Relaxed structures: Ti2As

One point defect at a time was put into Ti2As: Ti vacancy (12-fold site); As vacancy (site 2 of 2). The perfect cell has 54 atoms. Its lattice was held, and the atoms relaxed.

Ti2As (P31m), relaxed in r2SCAN+D3(BJ):
{"group": "P31m", "cell": {"a": 6.754, "c": 3.563}, "sites": [["As", "1a", 0, 0, 0.9999], ["As", "2b", "1/3", "2/3", 0.5], ["Ti", "3c", 0, 0.2555, 0.5], ["Ti", "3c", 0, 0.5926, 0.0001]]}

A neutral Ti vacancy (12-fold site) in Ti2As (P31m), 54-atom cell, relaxed in r2SCAN:
53
Lattice="3.3971 -5.8839 -7.1856 -6.7942 0 -7.1856 3.3971 5.8839 -7.1856" pbc="T T T"
Ti -0.838 -1.43 -19.76
Ti 1.658 0.011 -19.76
As -0.181 0.313 -18.091
Ti -0.823 -1.456 -16.275
Ti 1.673 -0.015 -16.275
Ti -0.878 1.521 -16.042
Ti -1.952 -3.464 -14.398
Ti 1.389 -2.406 -14.383
As 0.033 -0.057 -14.362
Ti -2.753 -0.021 -14.358
Ti 3.975 -0.041 -14.398
Ti 1.395 2.374 -14.358
Ti -2.021 3.501 -14.344
As 0 -3.94 -12.584
As -3.424 -2.071 -12.569
As 3.413 -1.97 -12.584
Ti -0.893 -1.518 -12.559
Ti 1.762 0.014 -12.559
Ti -0.861 1.491 -12.585
As 3.506 1.93 -12.569
As -3.408 1.957 -12.57
As 0.01 3.93 -12.57
Ti -1.96 -3.468 -10.755
Ti 1.387 -2.403 -10.789
Ti -2.757 -0.012 -10.783
As 0.005 -0.009 -10.778
Ti 3.983 -0.037 -10.755
Ti 1.389 2.381 -10.783
Ti -2.015 3.49 -10.79
Ti 2.531 -4.384 -9.108
As 0.001 -3.958 -8.987
As 3.427 -1.98 -8.987
As -3.395 -1.945 -8.972
Ti -0.855 -1.531 -8.98
Ti 1.753 -0.025 -8.98
Ti -0.869 1.506 -8.989
As -3.41 1.949 -8.989
As 3.382 1.968 -8.972
As 0.017 3.928 -8.989
Ti -5.129 -0.013 -8.871
Ti 2.576 4.436 -8.871
Ti 1.405 -2.433 -7.19
Ti -2.745 -0.002 -7.172
As 0.01 -0.018 -7.201
Ti 1.375 2.376 -7.172
As 3.207 -5.555 -7.043
Ti -0.839 -1.55 -5.414
Ti 1.762 -0.048 -5.414
Ti -0.846 1.465 -5.373
Ti 1.403 -2.431 -3.58
As 0.048 -0.082 -3.598
Ti -2.741 -0.017 -3.611
Ti 1.385 2.365 -3.611

A neutral Ti vacancy (12-fold site) in Ti2As (P31m), 54-atom cell, relaxed in PBEsol:
53
Lattice="3.375 -5.8456 -7.1011 -6.7499 0 -7.1011 3.375 5.8456 -7.1011" pbc="T T T"
Ti -0.825 -1.426 -19.526
Ti 1.647 0.001 -19.526
As -0.21 0.364 -17.907
Ti -0.808 -1.439 -16.112
Ti 1.65 -0.019 -16.112
Ti -0.876 1.518 -15.844
Ti -1.936 -3.431 -14.228
Ti 1.382 -2.394 -14.214
As 0.037 -0.064 -14.199
Ti -2.738 -0.03 -14.191
Ti 3.939 -0.039 -14.228
Ti 1.395 2.357 -14.191
Ti -2 3.464 -14.169
As 0 -3.916 -12.437
As -3.404 -2.071 -12.422
As 3.391 -1.958 -12.437
Ti -0.891 -1.511 -12.411
Ti 1.754 0.016 -12.411
Ti -0.857 1.484 -12.444
As -3.388 1.938 -12.422
As 3.496 1.912 -12.422
As 0.016 3.903 -12.422
Ti 1.378 -2.386 -10.665
Ti -2.745 -0.02 -10.654
As 0.002 -0.004 -10.654
Ti 1.389 2.367 -10.654
Ti -1.989 3.445 -10.666
Ti -1.948 -3.436 -10.633
Ti 3.949 -0.031 -10.633
Ti 2.509 -4.346 -9.011
As -0.006 -3.938 -8.885
As 3.414 -1.964 -8.885
As -3.372 -1.93 -8.863
Ti -0.848 -1.521 -8.875
Ti 1.741 -0.026 -8.875
Ti -0.865 1.499 -8.88
As -3.39 1.935 -8.884
As 3.358 1.955 -8.863
As 0.019 3.904 -8.884
Ti -5.102 -0.013 -8.738
Ti 2.562 4.412 -8.738
Ti 1.403 -2.43 -7.115
Ti -2.729 -0.001 -7.085
As 0.01 -0.018 -7.112
Ti 1.366 2.362 -7.085
As 3.159 -5.471 -6.934
Ti -0.828 -1.551 -5.349
Ti 1.757 -0.058 -5.349
Ti -0.84 1.455 -5.301
Ti -2.724 -0.019 -3.57
Ti 1.379 2.35 -3.57
Ti 1.401 -2.427 -3.53
As 0.052 -0.091 -3.548

A neutral Ti vacancy (12-fold site) in Ti2As (P31m), 54-atom cell, relaxed in r2SCAN+D3(BJ):
53
Lattice="3.3771 -5.8493 -7.1268 -6.7542 0 -7.1268 3.3771 5.8493 -7.1268" pbc="T T T"
Ti -0.832 -1.422 -19.598
Ti 1.648 0.009 -19.598
As -0.192 0.332 -17.954
Ti -0.815 -1.445 -16.151
Ti 1.659 -0.017 -16.151
Ti -0.875 1.516 -15.908
Ti -1.94 -3.44 -14.279
Ti 1.381 -2.392 -14.266
Ti 3.949 -0.04 -14.279
As 0.034 -0.058 -14.245
Ti -2.738 -0.025 -14.239
Ti 1.391 2.358 -14.239
Ti -2.009 3.48 -14.222
As 0 -3.918 -12.482
As -3.406 -2.071 -12.466
As 3.393 -1.959 -12.482
Ti -0.891 -1.512 -12.455
Ti 1.755 0.016 -12.455
Ti -0.858 1.486 -12.484
As -3.39 1.944 -12.468
As 3.497 1.914 -12.466
As 0.011 3.908 -12.468
Ti -1.95 -3.445 -10.668
Ti 1.378 -2.387 -10.703
Ti -2.743 -0.015 -10.695
As 0.004 -0.007 -10.69
Ti 3.959 -0.034 -10.668
Ti 1.385 2.368 -10.695
Ti -2.001 3.466 -10.705
Ti 2.513 -4.353 -9.038
As -0.002 -3.937 -8.915
As 3.41 -1.967 -8.915
As -3.375 -1.933 -8.897
Ti -0.849 -1.523 -8.906
Ti 1.744 -0.026 -8.906
Ti -0.866 1.499 -8.914
As -3.391 1.937 -8.916
As 3.361 1.956 -8.897
As 0.018 3.905 -8.916
Ti -5.101 -0.013 -8.79
Ti 2.562 4.411 -8.79
Ti 1.401 -2.426 -7.133
Ti -2.728 -0.002 -7.113
As 0.011 -0.019 -7.139
Ti 1.366 2.361 -7.113
As 3.177 -5.503 -6.975
Ti -0.833 -1.549 -5.369
Ti 1.758 -0.053 -5.369
Ti -0.842 1.459 -5.327
As 0.049 -0.085 -3.568
Ti -2.724 -0.018 -3.582
Ti 1.378 2.35 -3.582
Ti 1.399 -2.423 -3.547

A neutral As vacancy (site 2 of 2) in Ti2As (P31m), 54-atom cell, relaxed in r2SCAN:
{"group": "R3", "cell": {"a": 11.768, "c": 21.557}, "sites": [["As", "3a", 0, 0, 0.0831], ["As", "3a", 0, 0, 0.4172], ["As", "3a", 0, 0, 0.584], ["As", "3a", 0, 0, 0.7499], ["As", "3a", 0, 0, 0.9162], ["As", "9b", 0.0001, 0.6688, 0.75], ["As", "9b", 0.0044, 0.6706, 0.25], ["As", "9b", 0.0051, 0.327, 0.1689], ["As", "9b", 0.0052, 0.3445, 0.9977], ["Ti", "9b", 0.0693, 0.2053, 0.2501], ["Ti", "9b", 0.0827, 0.2504, 0.7501], ["Ti", "9b", 0.0827, 0.2489, 0.5832], ["Ti", "9b", 0.0829, 0.5041, 0.5833], ["Ti", "9b", 0.0841, 0.2485, 0.4195], ["Ti", "9b", 0.0846, 0.503, 0.7469], ["Ti", "9b", 0.193, 0.7292, 0.0029], ["Ti", "9b", 0.1931, 0.7297, 0.8304], ["Ti", "9b", 0.197, 0.1351, 0.5008], ["Ti", "9b", 0.1975, 0.1348, 0.6663], ["Ti", "9b", 0.1989, 0.1343, 0.8341], ["Ti", "9b", 0.1989, 0.7312, 0.6656]]}

A neutral As vacancy (site 2 of 2) in Ti2As (P31m), 54-atom cell, relaxed in PBEsol:
{"group": "R3", "cell": {"a": 11.691, "c": 21.303}, "sites": [["As", "3a", 0, 0, 0.0832], ["As", "3a", 0, 0, 0.4171], ["As", "3a", 0, 0, 0.5839], ["As", "3a", 0, 0, 0.7499], ["As", "3a", 0, 0, 0.9163], ["As", "9b", 0.0001, 0.669, 0.75], ["As", "9b", 0.0044, 0.6711, 0.25], ["As", "9b", 0.0052, 0.3267, 0.169], ["As", "9b", 0.0055, 0.345, 0.9975], ["Ti", "9b", 0.0687, 0.2042, 0.2501], ["Ti", "9b", 0.0826, 0.2503, 0.7501], ["Ti", "9b", 0.0832, 0.2489, 0.5831], ["Ti", "9b", 0.0832, 0.5046, 0.5834], ["Ti", "9b", 0.0842, 0.2484, 0.4198], ["Ti", "9b", 0.085, 0.5034, 0.7467], ["Ti", "9b", 0.1925, 0.7291, 0.0031], ["Ti", "9b", 0.1927, 0.7297, 0.8302], ["Ti", "9b", 0.1973, 0.1355, 0.5009], ["Ti", "9b", 0.1974, 0.135, 0.6662], ["Ti", "9b", 0.1985, 0.7311, 0.6655], ["Ti", "9b", 0.1988, 0.1345, 0.8342]]}

A neutral As vacancy (site 2 of 2) in Ti2As (P31m), 54-atom cell, relaxed in r2SCAN+D3(BJ):
{"group": "R3", "cell": {"a": 11.699, "c": 21.38}, "sites": [["As", "3a", 0, 0, 0.0839], ["As", "3a", 0, 0, 0.2507], ["As", "3a", 0, 0, 0.4166], ["As", "3a", 0, 0, 0.5829], ["As", "3a", 0, 0, 0.7497], ["As", "9b", 0, 0.6689, 0.4167], ["As", "9b", 0.0047, 0.6712, 0.9167], ["As", "9b", 0.0052, 0.3268, 0.8357], ["As", "9b", 0.0055, 0.3449, 0.6642], ["Ti", "9b", 0.0686, 0.2036, 0.9167], ["Ti", "9b", 0.0826, 0.2503, 0.4168], ["Ti", "9b", 0.083, 0.2489, 0.2499], ["Ti", "9b", 0.083, 0.5045, 0.25], ["Ti", "9b", 0.0842, 0.2484, 0.0864], ["Ti", "9b", 0.0847, 0.5033, 0.4134], ["Ti", "9b", 0.1933, 0.7289, 0.6696], ["Ti", "9b", 0.1933, 0.7295, 0.497], ["Ti", "9b", 0.1971, 0.1351, 0.1675], ["Ti", "9b", 0.1974, 0.1348, 0.333], ["Ti", "9b", 0.1987, 0.7313, 0.3322], ["Ti", "9b", 0.1989, 0.1343, 0.5008]]}
